Relaxed structures: Cs2AuAs

Biaxial strain was applied to Cs2AuAs in the (001) plane. Positive strain is tensile. Indices refer to the conventional cell of the ordered crystal (Cmcm). The atoms and the rest of the lattice relaxed, so that the only stress is the imposed one.

Cs2AuAs (Cmcm), relaxed in AM05 (VASP):
{"group": "Cmcm", "cell": {"a": 11.111, "b": 7.785, "c": 6.793}, "sites": [["As", "4c", 0, 0.2335, 0.25], ["Au", "4a", 0, 0, 0], ["Cs", "8g", 0.1697, 0.3418, 0.75]]}

Cs2AuAs (Cmcm), relaxed in LDA (SIESTA) (doubtful: it relaxed to a cell whose proportions differ from the given one's by over 8%):
{"group": "Cmcm", "cell": {"a": 10.614, "b": 7.757, "c": 6.203}, "sites": [["As", "4c", 0, 0.2543, 0.75], ["Au", "4a", 0, 0, 0], ["Cs", "8g", 0.1729, 0.3471, 0.25]]}

Cs2AuAs (Cmcm), -1.5% biaxial strain in the (001) plane, relaxed in r2SCAN (our DFT code):
{"group": "Cmcm", "cell": {"a": 10.969, "b": 7.701, "c": 6.91}, "sites": [["As", "4c", 0, 0.2344, 0.75], ["Au", "4a", 0, 0, 0], ["Cs", "8g", 0.1707, 0.3434, 0.25]]}

Cs2AuAs (Cmcm), -1.5% biaxial strain in the (001) plane, relaxed in PBEsol (our DFT code):
{"group": "Cmcm", "cell": {"a": 10.795, "b": 7.644, "c": 6.702}, "sites": [["As", "4c", 0, 0.2402, 0.75], ["Au", "4a", 0, 0, 0], ["Cs", "8g", 0.1711, 0.3441, 0.25]]}

Cs2AuAs (Cmcm), -1.5% biaxial strain in the (001) plane, relaxed in AM05 (VASP):
{"group": "Cmcm", "cell": {"a": 10.944, "b": 7.67, "c": 6.916}, "sites": [["As", "4c", 0, 0.2327, 0.75], ["Au", "4a", 0, 0, 0], ["Cs", "8g", 0.1706, 0.3425, 0.25]]}

Cs2AuAs (Cmcm), -1.5% biaxial strain in the (001) plane, relaxed in LDA (SIESTA) (doubtful: it relaxed to a cell whose proportions differ from the given one's by over 8%):
{"group": "Cmcm", "cell": {"a": 10.453, "b": 7.641, "c": 6.289}, "sites": [["As", "4c", 0, 0.255, 0.75], ["Au", "4a", 0, 0, 0], ["Cs", "8g", 0.1733, 0.3464, 0.25]]}

Cs2AuAs (Cmcm), -0.75% biaxial strain in the (001) plane, relaxed in r2SCAN (our DFT code):
{"group": "Cmcm", "cell": {"a": 11.053, "b": 7.759, "c": 6.853}, "sites": [["As", "4c", 0, 0.2347, 0.25], ["Au", "4a", 0, 0, 0], ["Cs", "8g", 0.1704, 0.3432, 0.75]]}

Cs2AuAs (Cmcm), -0.75% biaxial strain in the (001) plane, relaxed in PBEsol (our DFT code):
{"group": "Cmcm", "cell": {"a": 10.877, "b": 7.702, "c": 6.644}, "sites": [["As", "4c", 0, 0.2404, 0.25], ["Au", "4a", 0, 0, 0], ["Cs", "8g", 0.1707, 0.3441, 0.75]]}

Cs2AuAs (Cmcm), -0.75% biaxial strain in the (001) plane, relaxed in AM05 (VASP):
{"group": "Cmcm", "cell": {"a": 11.027, "b": 7.728, "c": 6.853}, "sites": [["As", "4c", 0, 0.2332, 0.75], ["Au", "4a", 0, 0, 0], ["Cs", "8g", 0.1702, 0.3421, 0.25]]}

Cs2AuAs (Cmcm), -0.75% biaxial strain in the (001) plane, relaxed in LDA (SIESTA) (doubtful: it relaxed to a cell whose proportions differ from the given one's by over 8%):
{"group": "Cmcm", "cell": {"a": 10.533, "b": 7.699, "c": 6.251}, "sites": [["As", "4c", 0, 0.2545, 0.75], ["Au", "4a", 0, 0, 0], ["Cs", "8g", 0.1731, 0.3469, 0.25]]}

Cs2AuAs (Cmcm), +0.75% biaxial strain in the (001) plane, relaxed in r2SCAN (our DFT code):
{"group": "Cmcm", "cell": {"a": 11.22, "b": 7.877, "c": 6.745}, "sites": [["As", "4c", 0, 0.2349, 0.25], ["Au", "4a", 0, 0, 0], ["Cs", "8g", 0.1695, 0.3426, 0.75]]}

Cs2AuAs (Cmcm), +0.75% biaxial strain in the (001) plane, relaxed in PBEsol (our DFT code):
{"group": "Cmcm", "cell": {"a": 11.042, "b": 7.819, "c": 6.539}, "sites": [["As", "4c", 0, 0.2403, 0.25], ["Au", "4a", 0, 0, 0], ["Cs", "8g", 0.1698, 0.3436, 0.75]]}

Cs2AuAs (Cmcm), +0.75% biaxial strain in the (001) plane, relaxed in AM05 (VASP):
{"group": "Cmcm", "cell": {"a": 11.194, "b": 7.845, "c": 6.737}, "sites": [["As", "4c", 0, 0.2336, 0.75], ["Au", "4a", 0, 0, 0], ["Cs", "8g", 0.1691, 0.3412, 0.25]]}

Cs2AuAs (Cmcm), +0.75% biaxial strain in the (001) plane, relaxed in LDA (SIESTA) (doubtful: it relaxed to a cell whose proportions differ from the given one's by over 8%):
{"group": "Cmcm", "cell": {"a": 10.692, "b": 7.815, "c": 6.165}, "sites": [["As", "4c", 0, 0.2537, 0.25], ["Au", "4a", 0, 0, 0], ["Cs", "8g", 0.1727, 0.3475, 0.75]]}

Cs2AuAs (Cmcm), +1.5% biaxial strain in the (001) plane, relaxed in r2SCAN (our DFT code):
{"group": "Cmcm", "cell": {"a": 11.303, "b": 7.935, "c": 6.695}, "sites": [["As", "4c", 0, 0.2349, 0.75], ["Au", "4a", 0, 0, 0], ["Cs", "8g", 0.1689, 0.3422, 0.25]]}

Cs2AuAs (Cmcm), +1.5% biaxial strain in the (001) plane, relaxed in PBEsol (our DFT code):
{"group": "Cmcm", "cell": {"a": 11.124, "b": 7.877, "c": 6.491}, "sites": [["As", "4c", 0, 0.2401, 0.25], ["Au", "4a", 0, 0, 0], ["Cs", "8g", 0.1693, 0.3433, 0.75]]}

Cs2AuAs (Cmcm), +1.5% biaxial strain in the (001) plane, relaxed in AM05 (VASP):
{"group": "Cmcm", "cell": {"a": 11.277, "b": 7.903, "c": 6.684}, "sites": [["As", "4c", 0, 0.2336, 0.25], ["Au", "4a", 0, 0, 0], ["Cs", "8g", 0.1685, 0.3405, 0.75]]}

Cs2AuAs (Cmcm), +1.5% biaxial strain in the (001) plane, relaxed in LDA (SIESTA) (doubtful: it relaxed to a cell whose proportions differ from the given one's by over 8%):
{"group": "Cmcm", "cell": {"a": 10.772, "b": 7.873, "c": 6.13}, "sites": [["As", "4c", 0, 0.2531, 0.75], ["Au", "4a", 0, 0, 0], ["Cs", "8g", 0.1724, 0.3474, 0.25]]}

Cs2AuAs (Cmcm), +1.5% biaxial strain in the (001) plane, other dimensions held, relaxed in r2SCAN (our DFT code):
{"group": "Cmcm", "cell": {"a": 11.303, "b": 7.935, "c": 6.797}, "sites": [["As", "4c", 0, 0.2322, 0.75], ["Au", "4a", 0, 0, 0], ["Cs", "8g", 0.1688, 0.3411, 0.25]]}

Cs2AuAs (Cmcm), +1.5% biaxial strain in the (001) plane, other dimensions held, relaxed in PBEsol (our DFT code):
{"group": "Cmcm", "cell": {"a": 11.124, "b": 7.877, "c": 6.59}, "sites": [["As", "4c", 0, 0.2375, 0.25], ["Au", "4a", 0, 0, 0], ["Cs", "8g", 0.1691, 0.3423, 0.75]]}

Cs2AuAs (Cmcm), +1.5% biaxial strain in the (001) plane, other dimensions held, relaxed in AM05 (VASP):
{"group": "Cmcm", "cell": {"a": 11.277, "b": 7.903, "c": 6.792}, "sites": [["As", "4c", 0, 0.2306, 0.25], ["Au", "4a", 0, 0, 0], ["Cs", "8g", 0.1686, 0.3395, 0.75]]}

Cs2AuAs (Cmcm), +1.5% biaxial strain in the (001) plane, other dimensions held, relaxed in LDA (SIESTA) (doubtful: it relaxed to a cell whose proportions differ from the given one's by over 8%):
{"group": "Cmcm", "cell": {"a": 10.772, "b": 7.873, "c": 6.204}, "sites": [["As", "4c", 0, 0.2514, 0.75], ["Au", "4a", 0, 0, 0], ["Cs", "8g", 0.172, 0.3466, 0.25]]}
